Relaxed structures from a DFT study of the aqueous cleavage of the Si-N bond of Si(NH2)-NH at a corner of the cage Si4(NH)6, whose other corners bear H (a cluster model of silicon nitride) by water (helped by H3PO4); 3 further explicit waters

They can include metastable forms and fragments. Learned potentials proposed many of the starting structures.

The reactants' complex (22 H, 7 N, 8 O, 1 P and 4 Si atoms, singlet), relaxed in B3LYP-D4 in a continuum of water:
42
pbc="F F F"
N 0.607 -1.626 -1.487
Si 1.102 -0.475 -0.334
N -0.401 0.432 0.162
Si -0.11 1.623 1.553
N 0.57 0.678 2.808
Si 2.06 -0.159 2.426
N 3.144 1.05 1.812
Si 2.592 1.971 0.454
N 1.078 2.689 0.92
N 2.185 0.8 -0.794
N 1.727 -1.217 1.075
O 1.051 2.274 -3.003
O -1.129 -3.45 -0.267
P -2.505 -2.756 0.19
O -3.33 -3.787 0.883
O -3.248 -2.363 -1.172
O -2.177 -1.487 0.954
O -1.356 -1.485 3.538
O -1.946 -0.778 -2.87
O -1.459 1.788 -2.139
H 1.326 -2.223 -1.898
H -0.478 -2.818 -0.69
H -0.822 0.942 -0.646
H -1.404 2.248 1.854
H -0.126 0.075 3.275
H 2.575 -0.897 3.589
H 3.61 1.597 2.541
H 3.566 2.962 -0.025
H 0.724 3.444 0.328
H 3.013 0.432 -1.277
H 1.312 -2.117 1.328
H -2.146 -1.492 4.098
H 1.384 3.182 -2.946
H 1.483 1.795 -2.253
H -1.122 -0.29 0.451
H -1.871 0.187 -2.665
H -1.698 -1.525 2.609
H -0.597 2.102 -2.519
H -2.757 -1.726 -1.771
H -2.317 -0.83 -3.764
H -2.054 2.551 -2.116
H -0.055 -1.321 -2.21

The products' complex (22 H, 7 N, 8 O, 1 P and 4 Si atoms, singlet), relaxed in B3LYP-D4 in a continuum of water:
42
pbc="F F F"
N 0.866 2.582 -1.172
Si -0.396 1.444 -1.8
N -1.452 0.977 -0.528
Si -1.687 -0.726 -0.185
N -1.608 -1.524 -1.734
Si 0.002 -1.582 -2.393
N 1.012 -2.504 -1.333
Si 0.98 -2.248 0.351
N -0.375 -1.303 0.771
N 2.413 -1.229 0.88
N 0.474 0.086 -2.335
O -2.134 0.133 3.63
O 1.762 1.425 1.049
P 0.925 1.723 2.311
O -0.438 2.444 1.772
O 0.477 0.411 2.976
O 1.552 2.715 3.253
O -1.173 2.342 -2.918
O -2.98 0.352 -3.57
O 2.334 -1.336 3.747
H 0.49 3.505 -0.92
H 1.307 2.163 -0.278
H -2.32 1.521 -0.499
H -3.003 -0.89 0.45
H -2.126 -2.405 -1.803
H 0.057 -2.178 -3.737
H 1.562 -3.278 -1.707
H 1.181 -3.497 1.105
H -0.218 -0.767 1.644
H 3.267 -1.423 0.345
H 1.436 0.266 -2.633
H 1.611 -0.673 3.56
H -2.605 0.789 3.096
H 2.204 -0.189 0.823
H -0.868 1.92 1.056
H 1.88 -2.118 4.094
H -1.902 1.825 -3.339
H -1.178 0.268 3.4
H -2.629 -0.374 -3.003
H -2.945 0.001 -4.473
H 2.622 -1.4 1.888
H 1.624 2.753 -1.845

An intermediate (22 H, 7 N, 8 O, 1 P and 4 Si atoms, singlet), relaxed in B3LYP-D4 in a continuum of water:
42
pbc="F F F"
N 1.331 -1.401 1.097
Si 0.686 0.154 0.664
N -0.76 0.227 -0.36
Si -1.005 1.635 -1.368
N -0.584 3.028 -0.399
Si 1.065 3.106 0.207
N 2.082 2.956 -1.196
Si 1.798 1.546 -2.135
N 0.16 1.546 -2.65
N 1.886 0.182 -0.939
N 1.276 1.705 1.198
O -2.279 -3.62 0.794
O -1.082 -1.926 -2.071
P 0.145 -2.961 -1.997
O 1.426 -2.239 -2.321
O 0.187 -3.387 -0.435
O -0.234 -4.169 -2.788
O -1.787 -2.006 2.905
O -0.402 0.068 2.241
O -1.943 2.246 2.07
H 1.199 -1.701 2.063
H 2.292 -1.605 0.825
H -1.601 0.016 0.184
H -2.39 1.694 -1.861
H -0.899 3.91 -0.819
H 1.318 4.348 0.955
H 3.061 3.226 -1.079
H 2.773 1.324 -3.212
H -0.065 0.925 -3.431
H 2.84 0.135 -0.561
H 1.125 1.88 2.192
H -1.428 -3.584 0.299
H 1.741 -0.723 -1.447
H -0.943 -1.126 -1.48
H -2.932 -3.227 0.195
H 0.596 -2.674 0.154
H -1.983 -2.61 2.139
H -1.318 -2.555 3.553
H -0.936 -0.767 2.475
H -1.019 0.855 2.3
H -1.562 2.671 1.263
H -1.832 2.898 2.779
